Relaxed surfaces of AlSbO4 (Cmmm)

Miller indices refer to the conventional cell with roughly a = 6.3 Å, b = 6.4 Å, c = 3.0 Å. A slab's termination, or an adsorbate's site, needn't be the most stable one. Unless it was free, the lattice is the bulk crystal's, which may come from another functional.

A (100) slab (3 Al, 12 O and 3 Sb atoms), relaxed in r2SCAN:
18
Lattice="3.0159 0 0 0 6.4525 0 0 0 22.9494" pbc="T T F"
O 1.508 0 7.14
O 0 1.98 8.049
O 0 4.472 8.049
Al 0 0 8.081
Sb 1.508 3.226 8.38
O 1.508 0 9.532
O 1.508 3.226 10.274
Sb 1.508 0 11.475
O 0 1.35 11.475
Al 0 3.226 11.475
O 0 5.103 11.475
O 1.508 3.226 12.675
O 1.508 0 13.418
Sb 1.508 3.226 14.569
Al 0 0 14.869
O 0 1.98 14.9
O 0 4.472 14.9
O 1.508 0 15.81

A (100) slab with H added as an adsorbate (6 Al, 1 H, 24 O and 6 Sb atoms), relaxed in r2SCAN with the first 22 atoms held:
37
Lattice="6.0318 0 0 0 6.4525 0 0 0 22.9494" pbc="T T F"
O 1.508 0 5.89
O 4.524 0 5.89
Al 0 0 6.831
Al 3.016 0 6.831
O 0 1.98 6.799
O 3.016 1.98 6.799
O 0 4.472 6.799
O 3.016 4.472 6.799
Sb 1.508 3.226 7.13
Sb 4.524 3.226 7.13
O 1.508 0 8.282
O 4.524 0 8.282
O 1.508 3.226 9.024
O 4.524 3.226 9.024
Sb 1.508 0 10.225
Sb 4.524 0 10.225
O 0 1.35 10.225
O 3.016 1.35 10.225
Al 0 3.226 10.225
Al 3.016 3.226 10.225
O 0 5.103 10.225
O 3.016 5.103 10.225
O 4.524 3.227 11.352
O 1.508 3.227 11.476
O 1.507 0.001 12.165
O 4.525 0 12.211
Sb 4.524 3.227 13.222
Sb 1.508 3.226 13.421
Al 0.055 0.001 13.521
Al 2.961 0.001 13.519
O 3.088 1.954 13.561
O 5.959 1.954 13.561
O 3.088 4.501 13.564
O 5.959 4.501 13.565
O 1.509 0.002 14.552
O 4.523 0.003 14.599
H 4.519 6.448 15.556

A (100) slab (6 Al, 24 O and 6 Sb atoms), relaxed in HSE06+D4 with the first 22 atoms held:
36
Lattice="6.0318 0 0 0 6.4525 0 0 0 22.9494" pbc="T T F"
O 1.508 0 5.89
O 4.524 0 5.89
Al 0 0 6.831
Al 3.016 0 6.831
O 0 1.98 6.799
O 3.016 1.98 6.799
O 0 4.472 6.799
O 3.016 4.472 6.799
Sb 1.508 3.226 7.13
Sb 4.524 3.226 7.13
O 1.508 0 8.282
O 4.524 0 8.282
O 1.508 3.226 9.024
O 4.524 3.226 9.024
Sb 1.508 0 10.225
Sb 4.524 0 10.225
O 0 1.35 10.225
O 3.016 1.35 10.225
Al 0 3.226 10.225
Al 3.016 3.226 10.225
O 0 5.103 10.225
O 3.016 5.103 10.225
O 1.508 3.226 11.411
O 4.524 3.226 11.411
O 1.508 0 12.147
O 4.524 0 12.147
Sb 1.508 3.226 13.286
Sb 4.524 3.226 13.286
Al 0 0 13.621
Al 3.016 0 13.621
O 0 2.003 13.611
O 3.016 2.003 13.611
O 0 4.45 13.611
O 3.016 4.45 13.611
O 1.508 0 14.534
O 4.524 0 14.534

A (100) slab with H added as an adsorbate (6 Al, 1 H, 24 O and 6 Sb atoms), relaxed in HSE06+D4 with the first 22 atoms held:
37
Lattice="6.0318 0 0 0 6.4525 0 0 0 22.9494" pbc="T T F"
O 1.508 0 5.89
O 4.524 0 5.89
Al 0 0 6.831
Al 3.016 0 6.831
O 0 1.98 6.799
O 3.016 1.98 6.799
O 0 4.472 6.799
O 3.016 4.472 6.799
Sb 1.508 3.226 7.13
Sb 4.524 3.226 7.13
O 1.508 0 8.282
O 4.524 0 8.282
O 1.508 3.226 9.024
O 4.524 3.226 9.024
Sb 1.508 0 10.225
Sb 4.524 0 10.225
O 0 1.35 10.225
O 3.016 1.35 10.225
Al 0 3.226 10.225
Al 3.016 3.226 10.225
O 0 5.103 10.225
O 3.016 5.103 10.225
O 4.524 3.227 11.341
O 1.508 3.227 11.461
O 1.508 0 12.147
O 4.524 0 12.195
Sb 4.524 3.227 13.2
Sb 1.508 3.226 13.388
Al 0.058 0.001 13.499
Al 2.958 0.001 13.498
O 3.087 1.965 13.535
O 5.961 1.965 13.535
O 3.087 4.488 13.538
O 5.961 4.488 13.538
O 1.508 0.001 14.527
O 4.524 0.002 14.57
H 4.522 6.447 15.523
